Relaxed point defects in GeSe2 (P21/c)

Each is one defect in a periodic cell, named by the atoms that it adds and removes. Nearby atoms may have rearranged, and its site needn't be the most stable one. Unless it was free, the lattice is the bulk crystal's, which may come from another functional.

One interstitial Fe atom (FeGe32Se64, charge +3, atomic moments summing to 4.5 μB), relaxed in r2SCAN+rVV10:
97
Lattice="6.8346 0 11.8585 7.235 0 -11.8267 0 16.9374 0" pbc="T T T"
Se 7.643 10.918 -10.773
Se 8.323 0.411 -9.712
Ge 5.994 16.932 -9.469
Ge 5.944 10.921 -9.072
Ge 8.297 2.527 -8.622
Ge 8.278 8.457 -8.22
Se 5.937 8.809 -7.998
Se 6.255 12.628 -7.479
Se 9.46 10.392 -7.304
Se 5.301 16.345 -7.263
Se 6.51 2.697 -7.085
Se 8.887 6.527 -7.012
Se 4.734 6.675 -4.663
Se 5.355 10.509 -4.704
Se 4.206 13.992 -4.73
Se 7.737 14.101 -4.629
Se 11.176 14.185 -4.599
Se 9.057 0.589 -4.486
Se 8.178 4.315 -4.421
Se 8.303 8.126 -3.793
Ge 5.959 8.439 -3.647
Se 4.817 3.022 -3.516
Se 11.818 3.024 -3.519
Ge 9.484 2.64 -3.342
Ge 2.485 2.674 -3.328
Ge 2.432 13.844 -3.205
Ge 5.928 14.48 -3.193
Ge 9.45 13.729 -3.032
Ge 4.773 5.27 -2.76
Ge 8.283 5.976 -2.755
Ge 11.815 5.254 -2.727
Ge 4.728 10.982 -2.501
Ge 11.747 11.04 -2.471
Ge 8.268 0.044 -2.318
Se 9.42 11.491 -2.291
Se 5.893 16.608 -2.211
Se 2.479 11.786 -1.931
Se 5.225 8.954 -1.416
Se 5.913 12.814 -1.415
Se 12.992 12.781 -1.395
Se 12.17 9.006 -1.338
Se 2.617 15.275 -1.317
Se 8.686 2.06 -1.175
Se 3.01 5.57 -1.197
Se 10.023 5.637 -1.219
Se 6.476 5.812 -1.221
Se 9.406 15.201 -1.194
Se 1.655 2.144 -1.134
Fe 3.722 13.356 -0.01
Se 4.03 10.962 1.06
Se 5.749 14.825 1.135
Se 4.635 1.773 1.183
Se 7.568 11.324 1.316
Se 10.985 11.304 1.33
Se 12.328 14.908 1.261
Se 11.581 1.746 1.36
Se 1.832 7.854 1.443
Se 8.9 7.881 1.447
Se 8.027 4.15 1.526
Se 0.982 4.227 1.584
Se 8.201 0.348 2.188
Ge 5.859 0.072 2.275
Se 2.383 13.908 2.282
Se 4.681 5.406 2.384
Se 11.661 5.439 2.439
Ge 2.153 11.512 2.481
Ge 9.328 5.838 2.6
Ge 2.356 5.859 2.638
Ge 5.772 10.905 2.755
Ge 9.278 11.681 2.932
Ge 4.607 3.169 3.125
Ge 8.135 2.511 3.206
Ge 11.642 3.204 3.218
Ge 4.637 14.306 3.193
Ge 11.672 14.314 3.457
Ge 8.063 8.413 3.603
Se 5.693 8.774 3.722
Se 9.344 13.883 3.773
Se 4.883 16.328 4.362
Se 5.412 12.498 4.466
Se 6.281 2.577 4.686
Se 2.864 2.809 4.684
Se 9.17 10.196 4.75
Se 9.864 2.845 4.752
Se 8.506 6.41 4.759
Se 4.623 6.693 7.226
Se 5.278 10.481 7.186
Se 7.494 14.194 7.177
Se 8.792 0.604 7.423
Se 7.989 4.319 7.461
Se 8.129 8.118 8.187
Ge 5.784 8.459 8.322
Ge 5.72 14.393 8.742
Ge 8.067 5.955 9.17
Ge 7.921 0.204 9.572
Se 5.695 16.501 9.881
Se 6.261 5.738 10.683
